Relaxed structures: P21/c TaON(100) on Fdd2 Ag2O3(010)

2 cells of TaON(100) on 3 of Ag2O3(010), with [01-1] along [103]; the film is strained by +5.0% and +4.1% in the plane and −2.8% along its normal. The learned potential PET-MAD placed the film on the substrate, for up to three pairs of terminations. DFT then relaxed up to 6 Å on each side of the interface, with the rest of the substrate held and the rest of the film rigid, and the same atoms of each slab alone.

The interface (42 Ag, 32 N, 95 O and 32 Ta atoms), relaxed in r2SCAN+rVV10:
201
Lattice="-5.4313 -5.2388 0 5.4313 -5.2388 0 0 0 56" pbc="T T F"
O -1.008 -7.849 7.502
O 2.613 -7.849 7.502
O 0.802 -2.61 7.502
Ag -2.392 -6.54 7.973
Ag 1.229 -6.54 7.973
Ag -0.582 -1.301 7.973
O -3.829 -5.215 8.248
O -0.208 -5.215 8.248
O 3.413 -5.215 8.248
Ag -0.824 -9.043 9.065
Ag -2.635 -3.804 9.065
Ag 0.986 -3.804 9.065
O 0.573 -7.695 9.649
O -1.238 -2.456 9.649
O 2.383 -2.456 9.649
O -2.232 -5.063 10.658
O 1.389 -5.063 10.658
O 5.01 -5.063 10.658
Ag -3.621 -6.485 11.144
Ag 0 -6.485 11.144
Ag 3.621 -6.485 11.144
O -1.263 -7.86 11.769
O 2.358 -7.86 11.769
O 0.548 -2.621 11.769
Ag -0.022 -9.259 12.354
Ag -1.832 -4.02 12.354
Ag 1.789 -4.02 12.354
O -4.035 -5.419 12.812
O -0.414 -5.419 12.812
O 3.207 -5.419 12.812
O 0.492 -8.039 13.911
O -1.319 -2.8 13.911
O 2.302 -2.8 13.911
Ag -0.901 -6.622 14.372
Ag 2.72 -6.622 14.372
Ag 0.909 -1.383 14.372
O -2.153 -5.239 14.974
O 1.468 -5.239 14.974
O 5.089 -5.239 14.974
Ag 0.909 -9.094 15.576
Ag -0.901 -3.855 15.576
Ag 2.72 -3.855 15.576
O -1.319 -7.678 16.037
O 2.302 -7.678 16.037
O 0.492 -2.439 16.037
O -4.035 -5.058 17.136
O -0.414 -5.058 17.136
O 3.207 -5.058 17.136
Ag -1.806 -6.475 17.597
Ag 1.815 -6.475 17.597
Ag 0.004 -1.236 17.597
O 0.562 -7.858 18.199
O -1.248 -2.619 18.199
O 2.373 -2.619 18.199
Ag -3.617 -4.003 18.801
Ag 0.004 -4.003 18.801
Ag 3.625 -4.003 18.801
O -2.224 -5.419 19.262
O 1.397 -5.419 19.262
O 5.018 -5.419 19.262
O -1.319 -8.039 20.361
O 2.302 -8.039 20.361
O 0.492 -2.8 20.361
Ag -2.712 -6.622 20.822
Ag 0.909 -6.622 20.822
Ag -0.901 -1.384 20.822
O -3.964 -5.239 21.424
O -0.343 -5.239 21.424
O 3.278 -5.239 21.424
Ag -0.901 -9.094 22.026
Ag -2.712 -3.855 22.026
Ag 0.909 -3.855 22.026
O 0.492 -7.678 22.487
O -1.319 -2.439 22.487
O 2.302 -2.439 22.487
O -2.224 -5.058 23.586
O 1.397 -5.058 23.586
O 5.018 -5.058 23.586
Ag 3.609 -6.485 24.036
Ag -3.624 -6.471 24.052
Ag 0.01 -6.494 24.072
O -1.235 -7.869 24.694
O 2.41 -7.901 24.694
O 0.54 -2.597 24.688
Ag 0.045 -9.235 25.258
Ag -1.768 -4.065 25.273
Ag 1.783 -4.01 25.26
O 3.132 -5.42 25.637
O -4.025 -5.418 25.698
O -0.4 -5.501 25.767
O -1.304 -2.935 26.901
O 2.232 -2.84 26.896
O 0.547 -8.091 26.958
Ag 0.657 -1.577 27.197
Ag 2.704 -6.735 27.285
Ag -0.888 -6.676 27.409
O 4.768 -5.393 27.434
O -2.337 -5.422 27.666
O 1.577 -5.273 27.821
Ag 0.488 -9.44 28.458
Ag 2.789 -3.883 28.527
Ag -1.569 -3.935 28.633
O -1.411 -7.538 29.255
O -0.922 -2.221 29.456
O 1.68 -8.384 29.572
O -4.855 -5.456 30.001
O 0.442 -5.55 30.11
O 3.136 -5.038 30.174
O -2.043 -4.947 30.278
Ta -1.183 -6.508 31.133
Ta -1.181 -1.278 31.096
Ta -3.858 -4.28 31.227
Ta 1.436 -4.511 31.315
N 0.272 -8.071 31.913
N -2.425 -8.029 31.858
N 0.291 -2.883 31.86
N -2.409 -2.745 31.921
N -2.633 -5.526 32.438
N 0.064 -0.181 32.394
N 2.766 -5.521 32.495
N 0.06 -5.446 32.539
Ta -1.191 -9.13 33.114
Ta -1.176 -3.877 33.144
Ta 1.536 -1.76 33.109
Ta 1.531 -7.016 33.181
O -3.032 -3.273 34.239
O 2.391 -3.258 34.221
O -0.32 -2.426 34.239
O -0.322 -7.681 34.267
O -3.993 -5.871 34.821
O -1.282 -5.033 34.838
O 4.153 -5.043 34.825
O 1.446 -5.883 34.859
Ta -0.416 -6.502 35.932
Ta -3.127 -4.412 35.934
Ta 2.305 -4.412 35.934
Ta -0.416 -1.264 35.932
N 1.072 -8.123 36.642
N -1.642 -8.017 36.641
N 1.072 -2.884 36.642
N -1.642 -2.778 36.641
N -1.866 -5.507 37.161
N 3.566 -5.507 37.161
N -4.581 -5.404 37.161
N 0.85 -5.404 37.161
Ta -0.383 -9.117 37.871
Ta -3.092 -7.027 37.873
Ta 2.339 -7.027 37.873
Ta -0.383 -3.878 37.871
O 0.513 -7.653 38.984
O -2.195 -3.24 38.99
O 3.236 -3.24 38.99
O 0.514 -2.414 38.984
O -3.16 -5.87 39.566
O 2.271 -5.87 39.566
O -0.455 -5.044 39.562
O 4.976 -5.044 39.562
Ta 0.448 -6.502 40.682
Ta -2.262 -4.412 40.683
Ta 3.169 -4.412 40.683
Ta 0.448 -1.264 40.682
N 1.936 -8.123 41.391
N -0.778 -8.017 41.39
N 1.936 -2.884 41.391
N -0.778 -2.778 41.39
N -1.002 -5.507 41.91
N 4.43 -5.507 41.91
N -3.717 -5.404 41.91
N 1.714 -5.404 41.91
Ta 0.481 -9.117 42.62
Ta -2.228 -7.027 42.622
Ta 3.204 -7.027 42.622
Ta 0.481 -3.878 42.62
O -1.335 -8.49 43.71
O 1.379 -7.654 43.71
O -1.335 -3.251 43.71
O 1.379 -2.415 43.71
O -2.357 -5.846 44.331
O 3.074 -5.846 44.331
O -5.072 -5.054 44.331
O 0.36 -5.054 44.331
Ta -4.172 -6.448 45.429
Ta 1.26 -6.448 45.429
Ta -1.457 -4.459 45.432
Ta 3.975 -4.459 45.432
N 0.073 -8.022 46.028
N -2.643 -2.881 46.029
N 2.788 -2.881 46.029
N 0.073 -2.783 46.028
N -0.253 -5.51 46.743
N -2.969 -5.392 46.743
N 2.462 -5.392 46.743
N -0.253 -0.271 46.743
Ta 1.399 -8.959 47.33
Ta -1.317 -7.184 47.33
Ta 1.399 -3.72 47.33
Ta -1.317 -1.946 47.33
O -0.188 -8.18 48.456
O 2.529 -7.96 48.454
O -0.188 -2.941 48.456
O 2.529 -2.721 48.454

The strained slab of P21/c TaON(100) alone (32 N, 32 O and 32 Ta atoms), relaxed in r2SCAN+rVV10:
96
Lattice="-5.4313 -5.2388 0 5.4313 -5.2388 0 0 0 32" pbc="T T F"
O 0.191 -5.573 6.832
O -2.525 -5.36 6.832
O 2.906 -5.36 6.832
O 0.191 -0.334 6.832
Ta -1.376 -6.351 7.947
Ta 4.055 -6.35 7.947
Ta -4.092 -4.582 7.947
Ta 1.339 -4.582 7.947
N 0.281 -8.151 8.544
N -2.435 -8.02 8.544
N 0.281 -2.913 8.544
N -2.435 -2.781 8.544
N -2.73 -5.5 9.267
N 2.701 -5.5 9.266
N -0.015 -5.432 9.267
N -0.015 -0.193 9.267
Ta -1.215 -9.094 9.858
Ta 1.502 -7.077 9.859
Ta -1.215 -3.855 9.858
Ta 1.502 -1.839 9.859
O -0.325 -7.688 10.952
O -3.039 -3.244 10.953
O 2.392 -3.244 10.953
O -0.325 -2.449 10.952
O -4.032 -5.892 11.568
O 1.399 -5.892 11.568
O -1.319 -5.039 11.569
O 4.112 -5.039 11.569
Ta -0.442 -6.514 12.657
Ta -3.152 -4.423 12.659
Ta 2.279 -4.423 12.659
Ta -0.442 -1.275 12.657
N 1.046 -8.134 13.367
N -1.668 -8.028 13.366
N 1.046 -2.895 13.367
N -1.668 -2.789 13.366
N -1.891 -5.519 13.886
N 3.54 -5.519 13.886
N -4.607 -5.415 13.886
N 0.824 -5.415 13.886
Ta -0.409 -9.129 14.596
Ta -3.118 -7.038 14.598
Ta 2.314 -7.038 14.598
Ta -0.409 -3.89 14.596
O 0.488 -7.665 15.709
O -2.221 -3.252 15.715
O 3.21 -3.252 15.715
O 0.488 -2.426 15.709
O -3.186 -5.882 16.291
O 2.245 -5.882 16.291
O -0.481 -5.055 16.287
O 4.951 -5.055 16.287
Ta 0.422 -6.514 17.407
Ta -2.288 -4.423 17.408
Ta 3.143 -4.423 17.408
Ta 0.422 -1.275 17.407
N 1.911 -8.134 18.116
N -0.804 -8.028 18.115
N 1.911 -2.895 18.116
N -0.804 -2.789 18.115
N -1.027 -5.519 18.635
N 4.404 -5.519 18.635
N -3.743 -5.415 18.635
N 1.689 -5.415 18.635
Ta 0.455 -9.129 19.345
Ta -2.253 -7.038 19.347
Ta 3.178 -7.038 19.347
Ta 0.455 -3.89 19.345
O -1.361 -8.501 20.435
O 1.353 -7.665 20.435
O -1.361 -3.263 20.435
O 1.353 -2.426 20.435
O -2.383 -5.857 21.055
O 3.048 -5.857 21.055
O -5.097 -5.066 21.056
O 0.334 -5.066 21.056
Ta 1.234 -6.459 22.154
Ta -1.482 -4.471 22.157
Ta 3.949 -4.471 22.157
Ta 1.234 -1.22 22.154
N 0.048 -8.034 22.753
N -2.668 -2.893 22.754
N 2.763 -2.893 22.754
N 0.048 -2.795 22.753
N -0.279 -5.521 23.468
N -2.995 -5.404 23.468
N 2.436 -5.404 23.468
N -0.279 -0.283 23.468
Ta 1.373 -8.971 24.055
Ta -1.342 -7.196 24.055
Ta 1.373 -3.732 24.055
Ta -1.342 -1.957 24.055
O -0.214 -8.191 25.181
O 2.503 -7.971 25.179
O -0.214 -2.953 25.181
O 2.503 -2.732 25.179
